Relaxed point defects in NiGa2 (Pmm2)

Each is one defect in a periodic cell, named by the atoms that it adds and removes. Nearby atoms may have rearranged, and its site needn't be the most stable one. Unless it was free, the lattice is the bulk crystal's, which may come from another functional.

One Ni vacancy (Ga96Ni47), relaxed in r2SCAN:
143
Lattice="-7.8149 0 7.7899 0 0 15.5798 -15.6299 17.2319 15.5798" pbc="T T T"
Ga -1.927 1.398 1.951
Ni -3.911 2.858 5.73
Ga -5.86 1.442 5.879
Ga -1.961 1.437 5.878
Ni 0 0 5.962
Ni -5.969 0 7.817
Ni -1.851 0 7.816
Ga -3.91 1.445 7.821
Ga -3.911 4.291 7.779
Ni -5.96 5.732 7.782
Ga -7.815 7.403 7.797
Ga -7.815 1.625 7.881
Ni -7.815 5.72 9.631
Ga -5.888 1.398 9.741
Ga -1.923 1.401 9.739
Ga -5.864 4.286 9.726
Ga -9.751 7.169 9.735
Ga -9.751 10.063 9.735
Ni -3.904 2.888 9.841
Ga -3.902 1.206 11.664
Ga -7.815 1.46 11.739
Ni -9.854 2.835 11.677
Ni -5.776 2.835 11.677
Ga -7.815 4.319 11.676
Ga -7.815 7.186 11.677
Ni -9.872 8.616 11.681
Ni -3.903 2.858 13.52
Ni -11.743 8.616 13.5
Ga -9.765 4.292 13.611
Ga -5.865 4.292 13.611
Ga -13.67 7.177 13.637
Ga -9.782 7.181 13.624
Ga -13.67 10.055 13.637
Ga -9.782 10.051 13.624
Ga -5.854 1.437 13.668
Ga -1.954 1.442 13.669
Ni -7.815 5.755 13.716
Ni 0 0 13.756
Ga -7.815 7.381 15.54
Ni -5.963 0 15.606
Ni -1.846 0 15.607
Ga -3.905 1.445 15.61
Ga -7.815 4.063 15.553
Ga -3.904 4.291 15.569
Ni -9.675 5.715 15.553
Ni -5.955 5.715 15.553
Ga -11.734 7.179 15.561
Ga -15.63 9.829 15.587
Ga -11.734 10.053 15.561
Ni -13.775 11.5 15.572
Ga -7.815 1.621 15.667
Ga -15.63 15.607 15.671
Ni -7.815 5.745 17.409
Ni -15.63 11.512 17.421
Ga -5.892 1.401 17.529
Ga -9.769 4.309 17.522
Ga -5.861 4.309 17.522
Ga -13.694 7.169 17.525
Ga -9.829 7.171 17.473
Ga -13.694 10.063 17.525
Ga -9.829 10.06 17.473
Ga -13.679 12.946 17.516
Ga -17.557 15.833 17.531
Ni -3.911 2.888 17.631
Ni -11.772 8.616 17.619
Ni -7.815 8.616 17.719
Ga -3.912 1.206 19.454
Ga -7.815 1.453 19.527
Ni -9.851 2.843 19.462
Ni -5.779 2.843 19.462
Ga -7.815 4.303 19.465
Ga -11.725 4.518 19.467
Ga -11.712 6.941 19.458
Ga -7.815 7.077 19.542
Ni -13.573 8.616 19.471
Ni -9.856 8.616 19.452
Ga -15.63 10.046 19.467
Ga -11.712 10.291 19.458
Ga -11.725 12.714 19.467
Ga -15.63 12.913 19.465
Ni -17.669 14.397 19.467
Ni -13.591 14.397 19.467
Ga -15.63 15.772 19.529
Ni -11.702 8.616 21.29
Ni -19.541 14.374 21.31
Ga -9.761 4.287 21.414
Ga -5.869 4.287 21.414
Ga -13.663 7.181 21.414
Ga -9.774 7.177 21.426
Ga -13.663 10.051 21.414
Ga -9.774 10.055 21.426
Ga -17.58 12.94 21.401
Ga -13.68 12.94 21.401
Ni -7.815 5.75 21.53
Ni -15.63 11.477 21.506
Ga -21.49 15.79 21.458
Ga -17.591 15.795 21.458
Ga -7.815 4.058 23.349
Ga -15.63 9.851 23.33
Ni -17.49 11.517 23.343
Ni -13.77 11.517 23.343
Ga -15.63 13.169 23.343
Ni -9.67 5.732 23.362
Ga -11.711 7.179 23.351
Ga -11.711 10.053 23.351
Ga -19.541 12.941 23.359
Ga -19.54 15.787 23.4
Ga -15.63 15.611 23.457
Ni -15.63 11.487 25.199
Ga -9.766 4.286 25.306
Ga -13.616 7.171 25.263
Ga -13.616 10.06 25.263
Ga -17.584 12.923 25.312
Ga -13.676 12.923 25.312
Ga -21.518 15.833 25.321
Ga -17.553 15.831 25.319
Ni -11.673 8.616 25.408
Ni -19.534 14.344 25.421
Ga -11.733 6.941 27.248
Ni -13.589 8.616 27.242
Ga -11.733 10.291 27.248
Ga -19.532 16.026 27.244
Ga -11.72 4.518 27.257
Ga -15.63 10.155 27.332
Ga -11.72 12.714 27.257
Ga -15.63 12.929 27.255
Ni -17.666 14.389 27.252
Ni -13.594 14.389 27.252
Ga -15.63 15.779 27.316
Ni -19.533 14.374 29.1
Ga -17.576 12.945 29.204
Ga -13.684 12.945 29.204
Ga -21.484 15.795 29.247
Ga -17.584 15.79 29.248
Ni -15.63 11.482 29.32
Ga -19.533 12.941 31.149
Ga -15.63 13.174 31.139
Ni -17.485 11.5 31.152
Ga -19.535 15.787 31.19
Ga -17.581 12.946 33.096
Ga -21.522 15.831 33.109
Ni -19.541 14.344 33.211
Ga -19.542 16.026 35.034
